Relaxed surfaces of BeTe (P63mc)

Miller indices refer to the conventional cell with roughly a = 4.0 Å, c = 19.6 Å. A slab's termination, or an adsorbate's site, needn't be the most stable one. Unless it was free, the lattice is the bulk crystal's, which may come from another functional.

A (11-20) slab (36 Be and 36 Te atoms), relaxed in r2SCAN+rVV10:
72
Lattice="6.8963 0 0 0 19.5709 0 0 0 24.2139" pbc="T T F"
Te 6.875 2.413 7.028
Te 2.218 5.737 6.958
Te 4.49 8.963 6.954
Te 0.022 12.199 7.028
Te 4.679 15.522 6.958
Te 2.406 18.748 6.954
Be 0.385 0.169 7.64
Be 2.016 3.473 7.591
Be 4.278 6.699 7.603
Be 6.511 9.955 7.64
Be 4.881 13.259 7.591
Be 2.618 16.484 7.603
Be 1.164 6.476 9.048
Be 3.469 9.731 9.043
Be 5.732 16.261 9.048
Be 3.427 19.517 9.043
Te 3.48 2.403 9.125
Be 5.785 3.204 9.064
Te 5.762 5.65 9.129
Te 1.15 8.917 9.135
Te 3.417 12.189 9.125
Be 1.111 12.989 9.064
Te 1.135 15.436 9.129
Te 5.746 18.703 9.135
Te 0.009 2.409 11.104
Be 2.313 3.228 11.126
Te 2.295 5.668 11.086
Be 4.601 6.474 11.133
Te 4.587 8.917 11.085
Be 6.89 9.735 11.142
Te 6.887 12.195 11.104
Be 4.583 13.014 11.126
Te 4.601 15.454 11.086
Be 2.295 16.26 11.133
Te 2.309 18.703 11.085
Be 0.006 19.521 11.142
Te 3.458 2.409 13.11
Be 5.761 3.228 13.088
Te 5.743 5.668 13.128
Be 1.153 6.474 13.08
Te 1.139 8.917 13.129
Be 3.442 9.735 13.072
Te 3.439 12.195 13.11
Be 1.135 13.014 13.088
Te 1.153 15.454 13.128
Be 5.743 16.26 13.08
Te 5.758 18.703 13.129
Be 3.454 19.521 13.072
Te 0.031 2.403 15.089
Be 2.337 3.204 15.149
Te 2.314 5.65 15.085
Te 4.598 8.917 15.078
Te 6.865 12.189 15.089
Be 4.56 12.989 15.149
Te 4.583 15.436 15.085
Te 2.298 18.703 15.078
Be 4.612 6.476 15.165
Be 0.021 9.731 15.171
Be 2.284 16.261 15.165
Be 6.876 19.517 15.171
Be 3.833 0.169 16.574
Be 5.464 3.473 16.623
Be 0.83 6.699 16.611
Be 3.063 9.955 16.574
Be 1.433 13.259 16.623
Be 6.066 16.484 16.611
Te 3.426 2.413 17.186
Te 3.47 12.199 17.186
Te 5.666 5.737 17.256
Te 1.042 8.963 17.26
Te 1.231 15.522 17.256
Te 5.855 18.748 17.26

A (21-30) slab (48 Be and 48 Te atoms), relaxed in r2SCAN+rVV10:
96
Lattice="10.5342 0 0 0 19.5709 0 0 0 24.6862" pbc="T T F"
Te 10.511 2.428 7.035
Te 2.203 5.731 7.372
Te 2.413 18.772 7.416
Be 0.318 0.225 7.698
Te 4.444 8.943 7.809
Te 4.646 15.523 7.842
Be 1.876 3.489 7.954
Be 2.535 16.527 8.075
Te 6.729 2.455 8.289
Te 6.813 12.18 8.331
Be 4.099 6.673 8.385
Be 4.72 13.257 8.498
Te 8.968 5.709 8.695
Be 8.989 3.301 8.79
Be 6.308 9.913 8.848
Te 9.019 18.715 8.814
Be 6.9 0.258 8.937
Te 0.683 8.966 9.121
Be 0.662 6.53 9.168
Te 0.752 15.438 9.231
Be 9.16 16.444 9.37
Be 2.933 9.601 9.633
Te 3.03 2.409 9.745
Te 3.011 12.131 9.705
Be 2.985 19.535 9.688
Be 0.911 13.148 9.79
Be 5.317 3.2 10.109
Be 5.24 16.257 10.117
Te 5.291 5.639 10.167
Te 5.245 18.701 10.193
Be 7.592 6.429 10.503
Be 7.491 12.952 10.539
Te 7.553 8.886 10.593
Te 7.488 15.411 10.623
Be 9.863 9.672 10.947
Te 9.772 2.417 11.018
Te 9.75 12.154 11.048
Be 9.79 19.551 11.122
Te 1.489 5.671 11.418
Be 1.495 3.238 11.464
Te 1.51 18.701 11.476
Be 1.515 16.274 11.564
Be 3.749 6.456 11.871
Te 3.76 8.899 11.872
Be 3.763 12.999 11.934
Te 3.772 15.444 11.91
Te 6.014 2.397 12.341
Be 6.025 9.72 12.301
Te 6.025 12.182 12.345
Be 6.014 19.505 12.385
Be 8.277 3.214 12.752
Te 8.267 5.659 12.776
Be 8.29 16.241 12.815
Te 8.279 18.684 12.814
Be 10.524 6.489 13.122
Te 10.529 8.916 13.21
Be 0.01 13.023 13.222
Te 0.016 15.456 13.268
Te 2.289 2.368 13.638
Be 2.249 9.765 13.565
Te 2.267 12.202 13.668
Be 2.176 19.457 13.739
Be 4.548 3.167 14.147
Te 4.551 5.626 14.063
Te 4.486 18.671 14.093
Be 4.447 16.215 14.183
Te 6.794 8.915 14.493
Te 6.748 15.425 14.519
Be 6.799 6.472 14.57
Be 6.722 12.986 14.578
Be 0.594 3.362 14.896
Te 9.009 12.194 14.941
Te 9.028 2.346 14.981
Be 9.054 9.749 14.998
Be 9.106 19.387 15.053
Be 2.879 6.658 15.317
Te 0.753 5.652 15.455
Be 0.842 16.315 15.518
Te 0.821 18.751 15.565
Be 5.139 10.044 15.749
Be 5.731 0.128 15.838
Te 3.02 8.93 15.872
Be 3.051 13.086 15.896
Te 3.071 15.495 15.991
Be 7.319 3.472 16.189
Be 7.94 16.458 16.301
Te 5.227 2.394 16.356
Te 5.31 12.24 16.397
Be 9.504 6.741 16.612
Be 10.163 13.274 16.732
Te 7.393 5.737 16.844
Te 7.595 18.728 16.877
Be 1.187 10.011 16.988
Te 9.626 8.986 17.27
Te 9.836 15.516 17.314
Te 1.528 12.213 17.651

A (11-21) slab (36 Be and 36 Te atoms), relaxed in r2SCAN+rVV10 with the first 28 atoms held:
72
Lattice="6.8963 0 0 3.4481 19.6719 0 0 0 25.8968" pbc="T T F"
Te 3.448 11.569 10.761
Be 8.046 12.385 10.845
Te 8.046 14.81 11.091
Be 5.747 15.62 11.174
Te 5.747 18.047 11.42
Be 3.448 18.862 11.503
Te 6.896 1.632 11.752
Be 2.299 2.449 11.835
Te 2.299 4.873 12.081
Be 4.598 5.683 12.164
Te 4.598 8.11 12.411
Be 6.896 8.925 12.494
Te 6.896 11.367 12.742
Be 4.598 12.184 12.825
Te 4.598 14.608 13.072
Be 9.195 15.418 13.154
Te 9.195 17.845 13.401
Be 6.896 18.66 13.484
Te 3.448 1.431 13.732
Be 5.747 2.247 13.815
Te 5.747 4.672 14.062
Be 1.149 5.482 14.144
Te 8.046 7.909 14.391
Be 3.448 8.724 14.474
Te 3.448 11.166 14.723
Be 8.046 11.982 14.806
Te 8.046 14.407 15.052
Be 5.747 15.217 15.135
Te 8.167 15.219 6.983
Te 5.848 18.539 7.312
Be 6.219 16.204 7.647
Te 6.849 2.054 7.7
Te 2.21 5.357 7.975
Be 3.811 19.414 8.073
Te 4.494 8.57 8.302
Be 1.996 3.032 8.357
Be 4.272 6.253 8.697
Te 6.989 11.746 8.712
Be 9.121 15.775 9.038
Be 6.516 9.484 9.086
Te 4.605 15.05 9.074
Be 4.951 12.729 9.296
Be 6.876 19.048 9.445
Te 9.189 18.229 9.466
Te 3.466 1.828 9.784
Be 5.768 2.625 9.797
Te 5.76 5.058 10.112
Be 1.166 5.878 10.122
Be 3.475 9.135 10.444
Te 8.061 8.292 10.453
Te 5.734 17.646 15.388
Be 3.403 18.431 15.515
Te 6.926 1.227 15.72
Be 2.339 1.996 15.84
Te 2.324 4.464 16.049
Be 4.641 5.238 16.165
Te 4.638 7.663 16.351
Be 6.876 8.575 16.38
Te 6.789 10.995 16.666
Be 9.515 15.288 16.697
Be 4.421 11.889 16.832
Be 7.269 18.524 16.973
Te 4.682 14.257 17.178
Be 5.481 2.124 17.359
Te 9.296 17.485 17.546
Be 7.691 5.339 17.596
Te 3.429 1.042 17.807
Be 3.289 8.521 18.051
Te 5.671 4.344 18.221
Be 8.263 10.05 18.169
Te 8.022 7.606 18.54
Te 3.482 10.714 18.835

A (11-22) slab (36 Be and 36 Te atoms), relaxed in r2SCAN+rVV10 with the first 28 atoms held:
72
Lattice="6.8963 0 0 0 19.9718 0 0 0 27.4264" pbc="T T F"
Te 5.747 4.403 11.681
Te 4.598 14.389 11.681
Be 1.149 5.201 11.843
Be 2.299 15.187 11.843
Te 1.149 7.591 12.33
Te 2.299 17.577 12.33
Be 3.448 8.394 12.493
Be 0 18.38 12.493
Te 0 0.814 12.982
Te 3.448 10.8 12.982
Be 2.299 1.618 13.146
Be 1.149 11.604 13.146
Te 2.299 4.006 13.632
Te 1.149 13.992 13.632
Be 4.598 4.804 13.794
Be 5.747 14.79 13.794
Te 4.598 7.194 14.281
Te 5.747 17.18 14.281
Be 0 7.997 14.444
Be 3.448 17.983 14.444
Te 3.448 0.417 14.933
Te 0 10.403 14.933
Be 5.747 1.221 15.097
Be 4.598 11.207 15.097
Te 5.747 3.609 15.583
Te 4.598 13.595 15.583
Be 1.149 4.407 15.745
Be 2.299 14.393 15.745
Te 6.672 11.778 7.255
Te 4.667 15.388 7.64
Be 4.822 13.056 7.89
Te 2.371 18.483 8.292
Be 2.592 16.131 8.461
Te 6.841 1.657 8.992
Te 3.412 11.531 9.013
Be 1.1 12.379 9.121
Be 0.345 19.306 9.138
Te 2.181 4.907 9.62
Te 1.117 14.775 9.735
Be 1.988 2.564 9.751
Be 5.717 15.604 9.835
Te 4.475 8.031 10.261
Be 4.253 5.705 10.408
Te 5.722 17.986 10.401
Be 3.404 18.788 10.483
Te 3.462 1.214 11.039
Be 6.539 8.849 10.993
Te 6.871 11.208 11.049
Be 5.766 2.015 11.147
Be 4.508 12.01 11.111
Te 2.267 16.79 16.216
Te 1.224 6.806 16.264
Be 3.513 7.702 16.393
Be 6.829 17.562 16.461
Be 1.492 11.126 16.64
Te 6.854 0.037 16.937
Te 3.556 10.053 17.012
Be 2.311 0.739 17.094
Be 6.083 14.289 17.284
Te 2.124 3.141 17.555
Te 1.263 13.241 17.679
Be 5.444 4.347 17.818
Be 3.799 17.448 17.897
Be 0.201 6.127 18.32
Te 4.716 6.579 18.339
Te 5.841 16.385 18.368
Be 5.263 0.778 18.572
Te 3.322 19.511 18.966
Be 0.479 3.887 19.139
Be 3.376 4.631 19.068
Te 5.308 2.873 19.773
Te 1.521 5.631 20.307

A (11-22) slab (36 Be and 36 Te atoms), relaxed in r2SCAN+rVV10 with the first 28 atoms held:
72
Lattice="6.8963 0 0 0 19.9718 0 0 0 27.4264" pbc="T T F"
Te 5.747 4.403 11.681
Te 4.598 14.389 11.681
Be 1.149 5.201 11.843
Be 2.299 15.187 11.843
Te 1.149 7.591 12.33
Te 2.299 17.577 12.33
Be 3.448 8.394 12.493
Be 0 18.38 12.493
Te 0 0.814 12.982
Te 3.448 10.8 12.982
Be 2.299 1.618 13.146
Be 1.149 11.604 13.146
Te 2.299 4.006 13.632
Te 1.149 13.992 13.632
Be 4.598 4.804 13.794
Be 5.747 14.79 13.794
Te 4.598 7.194 14.281
Te 5.747 17.18 14.281
Be 0 7.997 14.444
Be 3.448 17.983 14.444
Te 3.448 0.417 14.933
Te 0 10.403 14.933
Be 5.747 1.221 15.097
Be 4.598 11.207 15.097
Te 5.747 3.609 15.583
Te 4.598 13.595 15.583
Be 1.149 4.407 15.745
Be 2.299 14.393 15.745
Te 6.756 11.917 7.179
Te 4.663 15.378 7.643
Be 4.841 13.036 7.898
Te 2.373 18.485 8.291
Be 2.592 16.132 8.463
Te 6.84 1.657 8.993
Te 3.418 11.526 9.024
Be 1.15 12.389 9.116
Be 0.346 19.306 9.137
Te 2.182 4.906 9.622
Te 1.119 14.782 9.74
Be 1.988 2.563 9.751
Be 5.716 15.601 9.833
Te 4.475 8.029 10.263
Be 4.254 5.705 10.408
Te 5.723 17.984 10.4
Be 3.404 18.787 10.482
Te 3.462 1.214 11.04
Be 6.539 8.854 10.996
Te 6.872 11.21 11.039
Be 5.766 2.015 11.147
Be 4.523 12.006 11.113
Te 2.267 16.79 16.216
Te 1.223 6.806 16.264
Be 3.513 7.705 16.39
Be 6.829 17.562 16.46
Be 1.491 11.125 16.64
Te 6.854 0.038 16.937
Te 3.556 10.052 17.014
Be 2.311 0.739 17.094
Be 6.083 14.289 17.284
Te 2.122 3.142 17.558
Te 1.263 13.241 17.678
Be 5.429 4.337 17.816
Be 3.798 17.447 17.897
Be 0.204 6.141 18.321
Te 4.714 6.574 18.335
Te 5.842 16.386 18.367
Be 5.264 0.777 18.573
Te 3.322 19.511 18.966
Be 0.479 3.886 19.146
Be 3.369 4.636 19.072
Te 5.307 2.874 19.775
Te 1.516 5.639 20.306
